Relaxed structures: ZrCu2Si2

In ZrCu2Si2, a fraction x of the Cu atoms was replaced by Ag. Every composition used one cell of 10 atoms with 4 of these sites, and the atoms and the lattice relaxed.

ZrCu2Si2 (Fmmm), relaxed in r2SCAN (VASP):
{"group": "Fmmm", "cell": {"a": 5.295, "b": 5.297, "c": 10.168}, "sites": [["Cu", "8f", 0.25, 0.25, 0.25], ["Si", "8i", 0, 0, 0.3878], ["Zr", "4a", 0, 0, 0]]}

ZrCu2Si2 (started in Fmmm), relaxed in PBEsol (VASP) (doubtful: it relaxed to a cell whose proportions differ from the given one's by over 8%):
{"group": "I4/mmm", "cell": {"a": 3.721, "c": 10.161}, "sites": [["Cu", "4d", 0, 0.5, 0.25], ["Si", "4e", 0, 0, 0.388], ["Zr", "2a", 0, 0, 0]]}

ZrCu2Si2 (started in Fmmm), relaxed in optPBE-vdW (VASP):
{"group": "I4/mmm", "cell": {"a": 3.782, "c": 10.311}, "sites": [["Cu", "4d", 0, 0.5, 0.25], ["Si", "4e", 0, 0, 0.3887], ["Zr", "2a", 0, 0, 0]]}

Zr2Cu3AgSi4 (C222), relaxed in optPBE-vdW (VASP):
{"group": "C222", "cell": {"a": 5.407, "b": 10.555, "c": 5.41}, "sites": [["Ag", "2b", 0, 0.5, 0], ["Cu", "2a", 0, 0, 0], ["Cu", "2c", 0, 0.5, 0.5], ["Cu", "2d", 0, 0, 0.5], ["Si", "8l", 0.2402, 0.1417, 0.26], ["Zr", "4k", 0.25, 0.25, 0.7506]]}

ZrCuAgSi2 (F222), relaxed in r2SCAN (VASP):
{"group": "F222", "cell": {"a": 5.393, "b": 5.408, "c": 10.717}, "sites": [["Ag", "4c", 0.25, 0.25, 0.25], ["Cu", "4d", 0.25, 0.25, 0.75], ["Si", "8g", 0, 0, 0.3948], ["Zr", "4a", 0, 0, 0]]}

ZrCuAgSi2 (F222), relaxed in PBEsol (VASP) (doubtful: it relaxed to a cell whose proportions differ from the given one's by over 8%):
{"group": "F222", "cell": {"a": 5.352, "b": 5.366, "c": 10.684}, "sites": [["Ag", "4c", 0.25, 0.25, 0.25], ["Cu", "4d", 0.25, 0.25, 0.75], ["Si", "8g", 0, 0, 0.3944], ["Zr", "4a", 0, 0, 0]]}

ZrCuAgSi2 (F222), relaxed in optPBE-vdW (VASP):
{"group": "F222", "cell": {"a": 5.439, "b": 5.454, "c": 10.876}, "sites": [["Ag", "4c", 0.25, 0.25, 0.25], ["Cu", "4d", 0.25, 0.25, 0.75], ["Si", "8g", 0, 0, 0.3954], ["Zr", "4a", 0, 0, 0]]}

Zr2CuAg3Si4 (C222), relaxed in PBEsol (VASP) (doubtful: it relaxed to a cell whose proportions differ from the given one's by over 8%):
{"group": "C222", "cell": {"a": 5.427, "b": 10.831, "c": 5.436}, "sites": [["Ag", "2a", 0, 0, 0], ["Ag", "2b", 0, 0.5, 0], ["Ag", "2d", 0, 0, 0.5], ["Cu", "2c", 0, 0.5, 0.5], ["Si", "8l", 0.2397, 0.3538, 0.26], ["Zr", "4k", 0.25, 0.25, 0.7511]]}

Zr2CuAg3Si4 (C222), relaxed in optPBE-vdW (VASP):
{"group": "C222", "cell": {"a": 5.516, "b": 11.046, "c": 5.523}, "sites": [["Ag", "2a", 0, 0, 0], ["Ag", "2b", 0, 0.5, 0], ["Ag", "2d", 0, 0, 0.5], ["Cu", "2c", 0, 0.5, 0.5], ["Si", "8l", 0.2391, 0.3526, 0.2604], ["Zr", "4k", 0.25, 0.25, 0.751]]}

ZrAg2Si2 (Fmmm), relaxed in r2SCAN (VASP):
{"group": "Fmmm", "cell": {"a": 5.516, "b": 5.529, "c": 11.147}, "sites": [["Ag", "8f", 0.25, 0.25, 0.25], ["Si", "8i", 0, 0, 0.3995], ["Zr", "4a", 0, 0, 0]]}

ZrAg2Si2 (Fmmm), relaxed in PBEsol (VASP) (doubtful: it relaxed to a cell whose proportions differ from the given one's by over 8%):
{"group": "Fmmm", "cell": {"a": 5.475, "b": 5.486, "c": 11.057}, "sites": [["Ag", "8f", 0.25, 0.25, 0.25], ["Si", "8i", 0, 0, 0.3986], ["Zr", "4a", 0, 0, 0]]}

ZrAg2Si2 (Fmmm), relaxed in optPBE-vdW (VASP):
{"group": "Fmmm", "cell": {"a": 5.558, "b": 5.568, "c": 11.326}, "sites": [["Ag", "8f", 0.25, 0.25, 0.25], ["Si", "8i", 0, 0, 0.4002], ["Zr", "4a", 0, 0, 0]]}
